Relaxed point defects in Pr3Re2O9 (P-1)

Each is one defect in a periodic cell, named by the atoms that it adds and removes. Nearby atoms may have rearranged, and its site needn't be the most stable one. Unless it was free, the lattice is the bulk crystal's, which may come from another functional.

O in place of one Pr atom (O55Pr17Re12, charge -1), loosely relaxed in r2SCAN:
84
Lattice="8.0988 6.372 -0.0018 8.8234 -6.3684 -0.0004 2.8598 -1.566 -10.6196" pbc="T T T"
O 11.473 -6.691 -9.958
O 10.295 -0.601 -9.967
O 11.738 -0.501 -9.898
O 16.91 -0.395 -9.886
O 5.426 -0.18 -9.859
O 14.135 -0.101 -9.948
O 8.051 -0.262 -9.768
Re 10.109 -5.368 -9.698
Re 6.833 1.105 -9.659
Re 12.76 1.188 -9.682
Pr 7.34 -2.429 -9.558
Pr 12.846 -2.515 -9.406
Pr 9.612 3.907 -9.415
O 8.809 -4.368 -8.664
O 11.443 -4.352 -8.706
O 11.276 1.902 -8.721
O 8.202 2.108 -8.668
O 13.947 2.251 -8.646
O 14.421 -4.302 -8.512
Pr 9.738 0.252 -7.846
Pr 15.477 0.297 -7.786
Pr 4.159 0.327 -7.74
O 14.307 -1.806 -7.582
O 11.132 4.514 -7.578
O 8.601 -1.917 -7.548
O 11.516 -1.514 -7.287
O 17.197 -1.452 -7.334
O 5.901 -1.425 -7.213
Pr 10.178 -3.59 -6.633
Pr 12.514 2.736 -6.606
Pr 6.994 2.839 -6.605
O 12.551 -3.636 -6.31
O 9.395 2.771 -6.293
O 11.177 -6.112 -6.171
O 6.836 -3.589 -6.246
O 7.895 0.219 -6.197
O 13.628 0.248 -6.187
Re 7.343 -1.719 -6.104
Re 13.013 -1.683 -6.103
Re 9.84 4.698 -6.093
O 8.601 -5.573 -5.788
O 11.04 0.765 -5.783
O 5.441 0.76 -5.68
O 8.722 -2.266 -4.984
O 14.363 -2.375 -4.927
O 11.211 4.045 -4.906
Re 9.908 -6.298 -4.582
Re 12.368 0.065 -4.592
O 8.56 4.532 -4.552
O 11.758 -1.853 -4.501
O 10.338 -4.333 -4.354
O 6.224 -1.748 -4.417
Re 6.758 0.236 -4.409
O 12.814 1.998 -4.363
O 7.263 2.081 -4.296
Pr 7.118 -4.488 -4.02
Pr 12.723 -4.35 -4.021
Pr 9.712 2.044 -3.989
O 8.281 -0.144 -3.522
O 2.574 -0.09 -3.389
O 13.855 -0.134 -3.376
O 11.092 0.241 -3.105
O 16.722 0.173 -3.11
O 5.462 0.369 -3.104
Pr 9.939 -1.91 -2.869
Pr 4.385 -1.831 -2.857
Pr 15.596 -2.002 -2.832
O 5.915 -3.685 -2.07
O 8.451 -3.659 -2.139
O 5.124 2.89 -2.144
O 8.506 2.889 -2.05
O 11.087 2.846 -2.005
O 11.396 -3.57 -1.926
Pr 10.068 -5.465 -1.271
Pr 12.619 0.91 -1.309
Re 7.214 -2.648 -0.979
Re 12.789 -2.568 -0.977
Re 9.715 3.832 -0.993
O 5.761 -1.496 -0.762
O 8.632 -1.477 -0.777
O 14.138 -1.214 -0.779
O 2.883 -1.091 -0.845
O 11.435 -1.197 -0.712
O 8.289 5.101 -0.647

O in place of one Pr atom (O55Pr17Re12, charge -3), loosely relaxed in r2SCAN:
84
Lattice="8.0988 6.372 -0.0018 8.8234 -6.3684 -0.0004 2.8598 -1.566 -10.6196" pbc="T T T"
O 11.491 -6.592 -9.986
O 13.947 -0.275 -10.005
O 8.275 -0.313 -9.95
O 11.262 -0.339 -9.893
O 16.878 -0.314 -9.934
O 5.673 -0.341 -9.84
Re 12.565 1.049 -9.678
Re 6.937 1.173 -9.694
Re 10.092 -5.319 -9.646
Pr 7.159 -2.359 -9.323
Pr 12.791 -2.379 -9.336
Pr 9.632 4.019 -9.287
O 14.393 -4.243 -8.856
O 8.393 2.043 -8.949
O 13.902 2.033 -8.687
O 8.813 -4.345 -8.582
O 11.425 -4.307 -8.645
O 11.299 2.023 -8.645
Pr 9.706 0.345 -7.728
Pr 15.452 0.348 -7.681
Pr 4.298 0.491 -7.7
O 14.236 -1.717 -7.562
O 3.189 -1.589 -7.579
O 8.662 -1.841 -7.496
O 17.46 -1.032 -7.405
O 11.531 -1.465 -7.29
O 5.938 -1.446 -7.263
O 9.799 3.092 -6.857
Pr 10.185 -3.516 -6.55
Pr 12.543 2.838 -6.589
O 6.837 -3.657 -6.29
O 12.572 -3.604 -6.316
O 8.786 2.18 -6.342
Re 13.055 -1.669 -6.067
Re 9.956 4.952 -6.116
O 11.287 -5.921 -6.02
Re 7.345 -1.742 -5.987
O 13.706 0.268 -6.034
O 8.057 0.062 -5.927
O 11.066 0.871 -5.794
O 8.596 -5.515 -5.674
O 5.254 0.523 -5.571
O 11.242 4.136 -4.954
O 8.672 -2.497 -4.822
O 14.188 -2.38 -4.756
O 11.629 -1.787 -4.564
Re 12.322 0.092 -4.57
O 8.653 4.582 -4.612
Re 9.957 -6.199 -4.502
Re 6.672 -0.003 -4.465
O 6.099 -1.953 -4.401
O 12.803 2.03 -4.291
O 10.433 -4.309 -4.228
O 7.057 1.869 -4.07
Pr 9.41 1.876 -4.06
Pr 7.089 -4.42 -4.012
Pr 12.879 -4.387 -4.048
O 13.78 -0.141 -3.307
O 8.159 -0.253 -3.199
O 2.537 -0.149 -3.214
O 11 0.245 -3.111
Pr 15.605 -1.914 -2.988
O 5.372 0.156 -2.961
O 16.718 0.225 -3.043
Pr 4.264 -1.949 -2.861
Pr 9.933 -1.944 -2.847
O 11.538 -3.65 -1.964
O 8.465 -3.62 -1.971
O 5.341 2.786 -2.01
O 8.291 2.784 -1.956
O 10.882 2.761 -2.035
O 5.843 -3.642 -1.908
Pr 12.558 0.845 -1.288
Pr 6.879 0.899 -1.265
Pr 10.17 -5.518 -1.206
Re 12.852 -2.583 -1.011
Re 9.637 3.762 -0.954
Re 7.179 -2.617 -0.921
O 14.149 -1.2 -0.78
O 2.88 -1.263 -0.718
O 8.51 -1.274 -0.69
O 11.438 -1.301 -0.738
O 5.805 -1.317 -0.615
O 8.29 5.085 -0.612

O in place of one Pr atom (O55Pr17Re12, charge +4, atomic moments summing to 0.9 μB), loosely relaxed in r2SCAN:
84
Lattice="8.0988 6.372 -0.0018 8.8234 -6.3684 -0.0004 2.8598 -1.566 -10.6196" pbc="T T T"
O 9.497 0.414 -10.323
O 11.564 -6.689 -9.876
O 8.245 -0.198 -9.94
O 14.147 -0.217 -9.902
O 16.998 -0.455 -9.801
O 5.685 -0.356 -9.834
Re 10.149 -5.368 -9.651
O 11.58 -0.396 -9.703
Re 6.814 1.164 -9.672
Re 12.674 1.044 -9.637
Pr 7.238 -2.452 -9.523
Pr 12.84 -2.452 -9.505
Pr 9.656 3.835 -9.515
O 11.458 -4.325 -8.673
O 8.174 2.086 -8.666
O 13.986 2.086 -8.67
O 8.833 -4.42 -8.618
O 14.336 -4.324 -8.625
O 11.38 1.983 -8.578
Pr 9.797 0.294 -7.908
Pr 15.472 0.247 -7.825
Pr 4.144 0.29 -7.746
O 8.635 -1.862 -7.624
O 14.294 -1.913 -7.579
O 11.118 4.455 -7.586
O 5.917 -1.498 -7.21
O 11.56 -1.527 -7.226
O 17.221 -1.533 -7.219
Pr 10.144 -3.591 -6.686
Pr 12.69 2.783 -6.664
Pr 6.985 2.723 -6.612
O 12.569 -3.658 -6.281
O 7.005 -3.613 -6.267
O 9.45 2.692 -6.284
O 11.088 -6.186 -6.185
O 7.915 0.242 -6.229
O 13.558 0.183 -6.22
Re 13.044 -1.768 -6.136
Re 7.42 -1.685 -6.127
Re 9.879 4.578 -6.14
O 8.552 -5.784 -5.696
O 11.044 0.632 -5.708
O 5.457 0.756 -5.711
O 14.38 -2.261 -4.976
O 8.793 -2.195 -5.021
O 11.223 4.145 -4.96
Re 9.879 -6.254 -4.515
O 11.848 -1.794 -4.466
Re 12.359 0.158 -4.525
O 8.672 4.538 -4.477
O 10.261 -4.341 -4.375
O 6.267 -1.759 -4.442
Re 6.743 0.22 -4.42
O 12.794 2.055 -4.383
O 7.205 2.102 -4.298
Pr 7.153 -4.394 -3.989
Pr 12.707 -4.382 -3.982
Pr 9.627 1.993 -3.941
O 8.293 -0.098 -3.552
O 13.861 -0.097 -3.472
O 2.54 -0.099 -3.432
O 16.746 0.227 -3.068
O 5.447 0.336 -3.12
O 11.153 0.304 -3.062
Pr 15.624 -1.996 -2.794
Pr 4.427 -1.873 -2.815
Pr 9.936 -1.888 -2.838
O 5.077 2.957 -2.216
O 5.912 -3.687 -2.056
O 8.457 -3.615 -2.114
O 11.384 -3.608 -1.956
O 8.473 2.834 -2.012
O 11.048 2.825 -2.016
Pr 10.067 -5.446 -1.17
Pr 12.674 0.929 -1.173
Re 12.77 -2.553 -1.014
Re 9.694 3.754 -0.997
Re 7.21 -2.641 -0.935
O 2.819 -1.174 -0.851
O 8.581 -1.411 -0.768
O 11.421 -1.22 -0.783
O 14.121 -1.181 -0.837
O 5.722 -1.534 -0.686
O 8.281 5.072 -0.708

O in place of one Re atom (O55Pr18Re11, charge +1, atomic moments summing to 1.8 μB), loosely relaxed in r2SCAN:
84
Lattice="8.0988 6.372 -0.0018 8.8234 -6.3684 -0.0004 2.8598 -1.566 -10.6196" pbc="T T T"
O 16.946 -0.297 -9.877
O 8.345 -0.226 -9.921
O 13.934 -0.209 -9.897
O 11.582 -6.547 -9.849
O 11.342 -0.312 -9.801
Re 10.164 -5.289 -9.664
O 5.642 -0.306 -9.73
Re 6.95 1.08 -9.637
Re 12.59 1.06 -9.644
Pr 7.12 -2.369 -9.53
Pr 9.577 4.057 -9.501
Pr 12.846 -2.497 -9.419
O 13.904 2.035 -8.683
O 8.319 2.091 -8.674
O 8.894 -4.359 -8.568
O 11.511 -4.268 -8.624
O 14.497 -4.344 -8.535
O 11.393 1.869 -8.46
Pr 4.163 0.28 -7.778
O 14.334 -1.792 -7.657
Pr 9.748 0.292 -7.702
Pr 15.514 0.329 -7.733
O 8.678 -1.865 -7.584
O 11.11 4.47 -7.579
O 5.954 -1.575 -7.29
O 11.624 -1.544 -7.286
O 17.195 -1.47 -7.24
Pr 10.275 -3.522 -6.665
Pr 7.037 2.907 -6.692
Pr 12.643 2.834 -6.584
O 11.061 -6.114 -6.256
O 7 -3.656 -6.268
O 7.726 0.237 -6.274
O 12.822 -3.644 -6.219
O 13.526 0.293 -6.245
O 9.405 2.754 -6.169
Re 7.41 -1.778 -6.115
Re 13.144 -1.701 -6.088
Re 9.878 4.653 -6.065
O 8.526 -5.666 -5.679
O 10.935 0.59 -5.667
O 5.098 0.253 -5.562
O 8.871 -2.104 -5.045
O 14.615 -1.988 -5.043
O 11.289 4.188 -4.946
Re 9.927 -6.198 -4.555
Re 12.365 0.118 -4.571
O 11.957 -1.878 -4.455
Re 6.631 0.143 -4.549
O 6.761 2.012 -4.516
O 10.38 -4.265 -4.426
O 6.302 -1.907 -4.449
O 12.798 2.007 -4.405
O 8.705 4.593 -4.41
Pr 7.103 -4.416 -3.935
Pr 12.811 -4.391 -3.928
Pr 9.669 2.088 -3.743
O 8.139 -0.045 -3.489
O 13.831 -0.053 -3.363
O 2.605 -0.014 -3.447
O 8.705 -6.032 -3.094
O 11.093 0.181 -3.101
O 5.505 0.266 -3
Pr 10.006 -1.933 -2.866
Pr 4.203 -1.845 -2.638
Pr 15.744 -1.839 -2.605
O 8.081 2.562 -2.187
O 8.463 -3.514 -2.099
O 11.179 2.649 -2.119
O 11.474 -3.629 -1.95
O 5.255 2.832 -2.006
O 5.902 -3.623 -1.931
Pr 12.495 0.965 -1.303
Pr 6.963 0.902 -1.223
Pr 1.401 0.642 -1.145
Re 7.219 -2.608 -0.954
Re 12.794 -2.621 -0.937
O 3.146 -0.803 -0.854
O 8.503 -1.166 -0.83
O 13.994 -1.185 -0.754
O 11.368 -1.304 -0.708
O 7.934 5.38 -0.701
O 5.852 -1.327 -0.626
O 9.592 3.518 -0.43

O in place of one Re atom (O55Pr18Re11, charge +3), loosely relaxed in r2SCAN:
84
Lattice="8.0988 6.372 -0.0018 8.8234 -6.3684 -0.0004 2.8598 -1.566 -10.6196" pbc="T T T"
O 16.943 -0.3 -9.855
O 8.347 -0.224 -9.911
O 13.931 -0.227 -9.877
O 11.577 -6.56 -9.835
O 11.34 -0.332 -9.784
Re 10.165 -5.295 -9.651
O 5.64 -0.311 -9.728
Re 12.582 1.042 -9.636
Re 6.943 1.074 -9.642
Pr 12.842 -2.52 -9.482
Pr 7.118 -2.374 -9.545
Pr 9.562 4.052 -9.548
O 13.912 2.022 -8.69
O 8.314 2.095 -8.672
O 8.891 -4.36 -8.563
O 11.508 -4.267 -8.611
O 14.488 -4.345 -8.553
O 11.408 1.847 -8.439
Pr 4.165 0.28 -7.795
Pr 15.503 0.34 -7.756
O 14.341 -1.826 -7.666
Pr 9.725 0.301 -7.742
O 8.689 -1.865 -7.583
O 11.1 4.425 -7.586
O 5.96 -1.586 -7.292
O 11.645 -1.539 -7.25
O 17.212 -1.488 -7.2
Pr 10.246 -3.535 -6.68
Pr 7.037 2.854 -6.703
Pr 12.689 2.826 -6.608
O 11.056 -6.161 -6.253
O 7.022 -3.668 -6.271
O 7.733 0.236 -6.273
O 12.854 -3.655 -6.244
O 13.517 0.271 -6.246
O 9.422 2.722 -6.179
Re 7.417 -1.769 -6.122
Re 13.161 -1.747 -6.138
Re 9.892 4.602 -6.1
O 8.561 -5.689 -5.691
O 10.968 0.545 -5.67
O 5.1 0.245 -5.581
O 14.58 -1.955 -5.051
O 8.856 -2.124 -5.035
O 11.251 4.194 -4.954
Re 12.358 0.143 -4.559
Re 9.922 -6.171 -4.536
O 6.288 -1.905 -4.464
O 11.981 -1.856 -4.476
Re 6.619 0.137 -4.546
O 6.696 2.023 -4.525
O 10.382 -4.27 -4.422
O 12.77 2.021 -4.404
O 8.706 4.622 -4.437
Pr 7.103 -4.37 -3.931
Pr 12.839 -4.389 -3.922
Pr 9.659 2.096 -3.709
O 2.59 -0.039 -3.484
O 8.139 -0.023 -3.511
O 13.817 -0.045 -3.41
O 8.706 -6.005 -3.108
O 11.108 0.198 -3.11
O 5.497 0.253 -3.001
Pr 10.009 -1.937 -2.859
Pr 4.211 -1.856 -2.611
Pr 15.746 -1.847 -2.599
O 8.077 2.566 -2.192
O 8.473 -3.52 -2.098
O 11.184 2.634 -2.098
O 11.484 -3.64 -1.977
O 5.268 2.821 -2.006
O 5.908 -3.632 -1.936
Pr 12.498 0.968 -1.26
Pr 6.951 0.902 -1.215
Pr 1.405 0.655 -1.115
Re 7.223 -2.611 -0.96
Re 12.794 -2.628 -0.959
O 3.149 -0.789 -0.872
O 8.505 -1.166 -0.85
O 13.993 -1.187 -0.785
O 11.366 -1.31 -0.737
O 7.937 5.39 -0.725
O 5.855 -1.335 -0.634
O 9.568 3.499 -0.421

O in place of one Re atom (O55Pr18Re11, charge -1), loosely relaxed in r2SCAN:
84
Lattice="8.0988 6.372 -0.0018 8.8234 -6.3684 -0.0004 2.8598 -1.566 -10.6196" pbc="T T T"
O 16.956 -0.301 -9.893
O 8.333 -0.227 -9.947
O 13.94 -0.209 -9.896
O 11.589 -6.547 -9.849
O 11.34 -0.318 -9.802
Re 10.161 -5.293 -9.661
O 5.633 -0.29 -9.737
Re 6.956 1.088 -9.635
Re 12.591 1.068 -9.647
Pr 7.106 -2.359 -9.511
Pr 9.591 4.058 -9.484
Pr 12.845 -2.478 -9.381
O 13.902 2.037 -8.675
O 8.32 2.099 -8.681
O 8.889 -4.357 -8.573
O 11.505 -4.267 -8.628
O 14.494 -4.332 -8.535
O 11.377 1.885 -8.474
Pr 4.172 0.283 -7.771
Pr 9.772 0.274 -7.692
Pr 15.512 0.332 -7.729
O 8.676 -1.857 -7.6
O 14.341 -1.773 -7.64
O 11.116 4.491 -7.574
O 5.928 -1.57 -7.31
O 11.6 -1.539 -7.296
O 17.191 -1.455 -7.256
Pr 10.272 -3.515 -6.656
Pr 7.027 2.918 -6.675
Pr 12.63 2.822 -6.568
O 11.08 -6.106 -6.253
O 6.977 -3.651 -6.256
O 7.756 0.24 -6.291
O 12.789 -3.632 -6.219
O 13.567 0.297 -6.236
O 9.384 2.781 -6.172
Re 7.4 -1.763 -6.104
Re 13.134 -1.671 -6.057
Re 9.874 4.677 -6.052
O 8.535 -5.639 -5.693
O 10.957 0.652 -5.703
O 5.098 0.296 -5.572
O 8.892 -2.109 -5.045
O 14.617 -2.037 -5.012
O 11.291 4.179 -4.935
Re 9.929 -6.214 -4.567
Re 6.657 0.112 -4.574
Re 12.373 0.087 -4.584
O 6.86 1.99 -4.525
O 10.394 -4.276 -4.42
O 6.285 -1.914 -4.438
O 11.933 -1.888 -4.438
O 12.82 1.993 -4.395
O 8.695 4.592 -4.402
Pr 7.094 -4.433 -3.945
Pr 12.818 -4.396 -3.944
Pr 9.635 2.067 -3.781
O 8.157 -0.063 -3.438
O 2.608 -0.008 -3.426
O 13.846 -0.063 -3.341
O 8.702 -6.047 -3.094
O 11.062 0.169 -3.12
O 5.501 0.251 -3.01
Pr 9.992 -1.938 -2.885
Pr 4.192 -1.84 -2.647
Pr 15.726 -1.832 -2.61
O 8.078 2.57 -2.179
O 8.453 -3.52 -2.108
O 11.17 2.635 -2.139
O 5.245 2.825 -2.011
O 5.894 -3.622 -1.924
O 11.462 -3.637 -1.944
Pr 6.97 0.886 -1.255
Pr 12.481 0.961 -1.342
Pr 1.409 0.631 -1.162
Re 7.219 -2.612 -0.95
Re 12.782 -2.621 -0.94
O 3.156 -0.806 -0.851
O 8.508 -1.181 -0.804
O 11.368 -1.305 -0.694
O 14.011 -1.215 -0.735
O 7.935 5.389 -0.696
O 5.853 -1.34 -0.609
O 9.607 3.523 -0.436

O in place of one Re atom (O55Pr18Re11, charge -3), loosely relaxed in r2SCAN:
84
Lattice="8.0988 6.372 -0.0018 8.8234 -6.3684 -0.0004 2.8598 -1.566 -10.6196" pbc="T T T"
O 8.331 -0.235 -9.954
O 11.569 -6.541 -9.865
O 16.938 -0.315 -9.888
O 13.927 -0.221 -9.904
O 5.618 -0.285 -9.76
O 11.33 -0.295 -9.838
Re 10.149 -5.29 -9.659
Re 12.589 1.082 -9.669
Re 6.953 1.077 -9.636
Pr 7.114 -2.359 -9.476
Pr 9.582 4.061 -9.471
Pr 12.845 -2.475 -9.362
O 13.898 2.022 -8.69
O 8.311 2.098 -8.697
O 8.839 -4.343 -8.613
O 14.482 -4.323 -8.561
O 11.459 -4.249 -8.65
O 11.371 1.914 -8.517
Pr 4.174 0.294 -7.757
Pr 9.793 0.284 -7.699
Pr 15.513 0.33 -7.721
O 8.677 -1.838 -7.565
O 14.336 -1.793 -7.601
O 11.089 4.502 -7.579
O 5.864 -1.521 -7.32
O 11.572 -1.473 -7.327
O 17.151 -1.461 -7.264
Pr 10.204 -3.525 -6.61
Pr 7.019 2.852 -6.617
Pr 12.601 2.833 -6.526
O 6.883 -3.643 -6.292
O 12.632 -3.612 -6.301
O 7.87 0.241 -6.287
O 11.123 -6.114 -6.243
O 13.647 0.25 -6.186
O 9.369 2.768 -6.205
Re 7.353 -1.716 -6.097
Re 13.082 -1.682 -6.071
Re 9.842 4.684 -6.054
O 8.596 -5.553 -5.743
O 5.234 0.586 -5.67
O 11.04 0.745 -5.742
O 8.762 -2.351 -4.946
O 14.451 -2.295 -4.926
O 11.243 4.096 -4.913
Re 9.957 -6.244 -4.579
Re 6.736 0.063 -4.606
Re 12.401 0.064 -4.582
O 6.153 -1.892 -4.476
O 11.816 -1.884 -4.503
O 7.142 1.947 -4.486
O 10.467 -4.319 -4.395
O 12.883 1.968 -4.368
O 8.624 4.57 -4.438
Pr 7.151 -4.381 -4.015
Pr 12.856 -4.381 -4.015
Pr 9.617 2.041 -3.814
O 8.216 -0.152 -3.377
O 2.625 -0.066 -3.416
O 13.862 -0.127 -3.346
O 8.697 -6.058 -3.126
O 11.084 0.161 -3.129
O 5.514 0.253 -3.068
Pr 9.962 -1.938 -2.906
Pr 4.199 -1.845 -2.669
Pr 15.738 -1.852 -2.618
O 8.119 2.584 -2.115
O 11.183 2.633 -2.136
O 8.494 -3.56 -2.044
O 5.262 2.812 -2.01
O 5.92 -3.627 -1.947
O 11.473 -3.636 -1.937
Pr 12.504 0.957 -1.366
Pr 6.972 0.881 -1.312
Pr 1.417 0.62 -1.191
Re 7.224 -2.621 -0.953
Re 12.784 -2.626 -0.954
O 8.515 -1.198 -0.765
O 3.169 -0.8 -0.828
O 11.384 -1.297 -0.679
O 14.021 -1.218 -0.743
O 7.934 5.398 -0.689
O 5.855 -1.341 -0.624
O 9.639 3.547 -0.455

O in place of one Re atom (O55Pr18Re11, charge -4, atomic moments summing to 1 μB), loosely relaxed in r2SCAN:
84
Lattice="8.0988 6.372 -0.0018 8.8234 -6.3684 -0.0004 2.8598 -1.566 -10.6196" pbc="T T T"
O 8.323 -0.239 -9.967
O 11.593 -6.539 -9.865
O 16.965 -0.33 -9.887
O 13.963 -0.234 -9.901
O 5.613 -0.287 -9.754
O 11.331 -0.347 -9.813
Re 10.163 -5.303 -9.656
Re 12.592 1.13 -9.722
Re 6.955 1.073 -9.637
Pr 7.097 -2.374 -9.465
Pr 12.798 -2.387 -9.38
Pr 9.614 4.037 -9.45
O 11.471 -4.24 -8.657
O 8.319 2.093 -8.704
O 13.92 2.055 -8.672
O 8.854 -4.362 -8.606
O 14.506 -4.335 -8.537
O 11.345 1.922 -8.498
Pr 4.181 0.317 -7.751
Pr 15.479 0.326 -7.758
Pr 9.825 0.261 -7.73
O 8.666 -1.853 -7.582
O 14.322 -1.804 -7.601
O 11.1 4.534 -7.577
O 5.858 -1.522 -7.314
O 11.559 -1.513 -7.294
O 17.15 -1.463 -7.269
Pr 10.203 -3.54 -6.616
Pr 12.6 2.839 -6.573
Pr 7.045 2.874 -6.639
O 11.11 -6.094 -6.252
O 6.888 -3.638 -6.278
O 12.652 -3.633 -6.263
O 7.851 0.241 -6.309
O 13.618 0.247 -6.198
O 9.394 2.779 -6.205
Re 7.358 -1.717 -6.095
Re 13.089 -1.696 -6.052
Re 9.849 4.702 -6.05
O 8.573 -5.556 -5.745
O 10.983 0.676 -5.707
O 5.187 0.517 -5.626
O 8.799 -2.323 -4.969
O 14.497 -2.254 -4.939
O 11.256 4.113 -4.915
Re 9.943 -6.241 -4.588
Re 6.737 0.064 -4.611
Re 12.399 0.062 -4.578
O 11.855 -1.903 -4.46
O 7.121 1.95 -4.518
O 10.453 -4.316 -4.394
O 6.19 -1.903 -4.448
O 12.867 1.964 -4.401
O 8.629 4.568 -4.434
Pr 7.132 -4.394 -4.015
Pr 12.845 -4.404 -3.987
Pr 9.622 2.036 -3.826
O 2.624 -0.055 -3.415
O 8.23 -0.136 -3.386
O 13.864 -0.116 -3.338
O 8.689 -6.062 -3.128
O 11.092 0.155 -3.107
O 5.541 0.252 -3.045
Pr 9.958 -1.939 -2.911
Pr 4.204 -1.835 -2.686
Pr 15.728 -1.849 -2.62
O 11.186 2.641 -2.162
O 8.477 -3.559 -2.073
O 8.101 2.581 -2.142
O 5.249 2.822 -2.013
O 5.904 -3.644 -1.936
O 11.465 -3.637 -1.931
Pr 7.008 0.87 -1.284
Pr 12.466 0.966 -1.327
Pr 1.422 0.628 -1.203
Re 7.212 -2.63 -0.962
Re 12.776 -2.624 -0.937
O 3.197 -0.765 -0.851
O 8.517 -1.215 -0.792
O 11.371 -1.311 -0.661
O 14.012 -1.223 -0.722
O 7.912 5.429 -0.704
O 5.86 -1.352 -0.602
O 9.627 3.618 -0.484
